Relaxed structures from a DFT study of the coherent interface of W(001) with TiN(001)

They can include metastable forms and reference structures, such as a clean host or a free molecule. Learned potentials proposed many of the starting structures, and made any amorphous part.

A slab (N32Ti32W72), relaxed in r2SCAN with the first 24 atoms held:
136
Lattice="6.3378 6.3378 0 -6.3378 6.3378 0 0 0 34.7838" pbc="T T F"
Ti 1.495 1.672 12.74
N 0.097 3.07 12.675
N 3.069 3.267 12.675
Ti 1.671 4.665 12.74
Ti -1.674 4.841 12.74
Ti 4.664 4.841 12.74
N -3.072 6.239 12.675
N 3.266 6.239 12.675
N -0.1 6.436 12.675
N 6.238 6.436 12.675
Ti -1.498 7.834 12.74
Ti 4.84 7.834 12.74
Ti 1.495 8.01 12.74
N 0.097 9.408 12.675
N 3.069 9.604 12.675
Ti 1.671 11.003 12.74
W -1.369 4.535 15.717
W 1.365 4.97 15.717
W -4.537 7.704 15.717
W 1.8 7.704 15.717
W -1.804 8.139 15.717
W 4.534 8.139 15.717
W -1.369 10.873 15.717
W 1.365 11.308 15.717
N 1.58 1.592 6.511
N -1.454 4.705 6.536
N 1.586 4.745 6.511
N 4.749 4.761 6.511
N 1.715 7.874 6.536
N 4.755 7.913 6.511
N -1.718 7.969 6.536
N 1.451 11.138 6.536
Ti 0.098 6.141 6.634
Ti -3.27 6.534 6.634
Ti 3.267 9.31 6.634
Ti -0.101 9.703 6.634
Ti 0.05 3.123 6.681
Ti 3.116 3.213 6.681
Ti 3.219 6.292 6.681
Ti 6.285 6.382 6.681
N -0.005 0.008 8.594
Ti -1.634 1.635 8.641
N 0.002 3.16 8.594
N 3.164 3.177 8.594
Ti -4.702 4.71 8.588
Ti -1.639 4.796 8.588
Ti 1.535 4.803 8.641
N -3.175 6.347 8.578
N 0.003 6.328 8.578
N 3.171 6.329 8.594
Ti -4.707 7.871 8.641
Ti -1.533 7.879 8.588
Ti 1.53 7.965 8.588
N -0.006 9.516 8.578
N 3.172 9.496 8.578
Ti -1.538 11.04 8.641
Ti -0.005 3.17 10.676
N -1.562 4.729 10.707
N 1.57 4.766 10.731
Ti -6.336 6.336 10.676
Ti 0.03 6.305 10.664
Ti 3.164 6.339 10.676
Ti -3.202 6.369 10.664
N -4.742 7.908 10.731
N -1.61 7.945 10.707
N 1.607 7.898 10.707
N 4.738 7.935 10.731
Ti -3.167 9.505 10.676
Ti -0.033 9.538 10.664
Ti 3.199 9.474 10.664
N -1.573 11.077 10.731
N 1.559 11.114 10.707
W 0.031 3.137 17.249
W 3.135 3.2 17.249
W -3.138 6.306 17.248
W 3.2 6.306 17.249
W -0.034 6.369 17.248
W 6.304 6.369 17.249
W 0.031 9.475 17.248
W 3.135 9.538 17.248
W -1.581 4.747 18.843
W 1.578 4.759 18.843
W -4.75 7.916 18.843
W -1.591 7.928 18.843
W 1.588 7.916 18.843
W 4.747 7.928 18.843
W -1.581 11.085 18.843
W 1.577 11.097 18.843
W -0.002 3.168 20.421
W 3.168 3.168 20.421
W -3.171 6.337 20.421
W -0.001 6.337 20.421
W 3.167 6.337 20.421
W 6.337 6.337 20.421
W -0.002 9.506 20.421
W 3.168 9.506 20.421
W -1.583 4.752 22.003
W 1.58 4.754 22.003
W -4.752 7.921 22.003
W -1.589 7.923 22.003
W 1.585 7.921 22.003
W 4.749 7.923 22.003
W -1.583 11.089 22.003
W 1.58 11.092 22.003
W -0.001 3.168 23.586
W 3.167 3.169 23.586
W -3.17 6.337 23.586
W -0.002 6.338 23.586
W 3.168 6.337 23.586
W 6.336 6.338 23.586
W -0.001 9.505 23.586
W 3.167 9.507 23.586
W 1.593 1.595 25.165
W 1.573 4.742 25.165
W -1.576 4.763 25.165
W 4.761 4.763 25.165
W -1.596 7.911 25.165
W 1.593 7.932 25.165
W 4.742 7.911 25.165
W 1.573 11.08 25.165
W 0.025 0.025 26.759
W -0.028 3.143 26.759
W -3.144 3.194 26.76
W 3.194 3.194 26.759
W -3.197 6.312 26.76
W 3.141 6.312 26.759
W 0.025 6.363 26.76
W -0.028 9.481 26.76
W 1.775 1.775 28.239
W 1.39 4.562 28.239
W -1.393 4.944 28.239
W 4.944 4.944 28.239
W -1.779 7.731 28.239
W 4.559 7.731 28.239
W 1.776 8.112 28.239
W 1.39 10.9 28.239

A slab (N32Ti32W72), relaxed in r2SCAN with the first 24 atoms held:
136
Lattice="6.3378 6.3378 0 -6.3378 6.3378 0 0 0 35.1909" pbc="T T F"
Ti 1.492 1.672 14.643
N 0.094 3.07 14.579
N 3.066 3.267 14.579
Ti 1.668 4.665 14.643
Ti -1.677 4.841 14.643
Ti 4.661 4.841 14.643
N -3.075 6.239 14.579
N 3.263 6.239 14.579
N -0.102 6.436 14.579
N 6.235 6.436 14.579
Ti -1.501 7.834 14.643
Ti 4.837 7.834 14.643
Ti 1.492 8.01 14.643
N 0.094 9.408 14.579
N 3.066 9.604 14.579
Ti 1.668 11.003 14.643
W -1.371 4.535 17.621
W 1.363 4.97 17.621
W -4.54 7.704 17.621
W 1.798 7.704 17.621
W -1.806 8.139 17.621
W 4.532 8.139 17.621
W -1.371 10.873 17.621
W 1.363 11.308 17.621
W 0.824 4.003 6.416
W -2.344 7.172 6.416
W 2.336 8.672 6.416
W -0.833 11.84 6.416
W 1.392 1.393 6.629
W -1.4 1.775 6.629
W -1.777 4.562 6.629
W -4.569 4.944 6.629
N 1.544 4.715 8.217
N 4.785 4.791 8.217
N -1.625 7.884 8.217
N 1.617 7.96 8.217
Ti 3.183 3.192 8.409
Ti 3.147 6.314 8.409
Ti 0.014 6.36 8.409
Ti -0.022 9.483 8.409
Ti -0.003 0.011 8.561
N 1.541 1.546 8.581
N -1.549 1.622 8.581
Ti -3.172 3.18 8.561
Ti -0.005 3.157 8.561
N -1.628 4.715 8.581
N -4.718 4.791 8.581
Ti -3.174 6.326 8.561
N 3.182 3.183 10.425
Ti 1.567 4.762 10.416
N 3.147 6.323 10.425
N 0.014 6.351 10.425
Ti -1.602 7.931 10.416
Ti 1.593 7.913 10.416
N -0.022 9.492 10.425
Ti -1.575 11.082 10.416
Ti 1.571 1.59 10.559
N 0.027 3.175 10.601
Ti -1.597 4.759 10.559
N -3.142 6.344 10.601
N 6.303 6.33 10.601
Ti 4.758 7.915 10.559
N 3.134 9.499 10.601
Ti 1.589 11.084 10.559
Ti 0.008 3.302 12.616
N -1.531 4.732 12.628
N 1.559 4.775 12.584
Ti 3.099 6.308 12.553
Ti 0.061 6.367 12.553
Ti -3.161 6.471 12.616
N -4.7 7.901 12.628
N -1.609 7.944 12.584
N 1.601 7.9 12.584
N 4.692 7.943 12.628
Ti 3.153 9.373 12.616
Ti -3.107 9.536 12.553
Ti -0.07 9.476 12.553
N -1.568 11.069 12.584
N 1.523 11.112 12.628
Ti -0.016 12.542 12.616
W 0.028 3.137 19.155
W 3.133 3.201 19.156
W -3.141 6.306 19.155
W 3.196 6.305 19.156
W -0.036 6.37 19.156
W 6.302 6.369 19.155
W 0.028 9.474 19.156
W 3.133 9.538 19.155
W -1.583 4.748 20.749
W 1.575 4.758 20.749
W -4.752 7.916 20.749
W -1.594 7.927 20.749
W 1.585 7.917 20.749
W 4.744 7.927 20.749
W -1.584 11.085 20.749
W 1.575 11.096 20.749
W -0.005 3.168 22.325
W 3.165 3.169 22.325
W -3.174 6.337 22.325
W -0.004 6.338 22.325
W 3.164 6.337 22.325
W 6.334 6.338 22.325
W -0.005 9.506 22.325
W 3.165 9.507 22.325
W 1.582 1.582 23.912
W -1.587 4.751 23.912
W 1.579 4.755 23.912
W 4.751 4.751 23.912
W -1.59 7.924 23.912
W 1.582 7.92 23.912
W 4.748 7.924 23.912
W 1.579 11.093 23.912
W 0.005 0.01 25.487
W -3.164 3.179 25.487
W -0.014 3.158 25.487
W 3.174 3.179 25.487
W -3.183 6.327 25.487
W 0.005 6.348 25.487
W 3.155 6.327 25.487
W -0.014 9.496 25.487
W 1.606 1.61 27.083
W 1.555 4.727 27.083
W -1.563 4.779 27.083
W 4.774 4.779 27.083
W -1.614 7.896 27.083
W 1.605 7.948 27.083
W 4.724 7.896 27.083
W 1.555 11.065 27.083
W 0.188 0.193 28.564
W -0.196 2.975 28.564
W -2.981 3.362 28.564
W 3.358 3.361 28.565
W -3.365 6.144 28.564
W 2.972 6.144 28.565
W 0.189 6.53 28.565
W -0.197 9.313 28.565
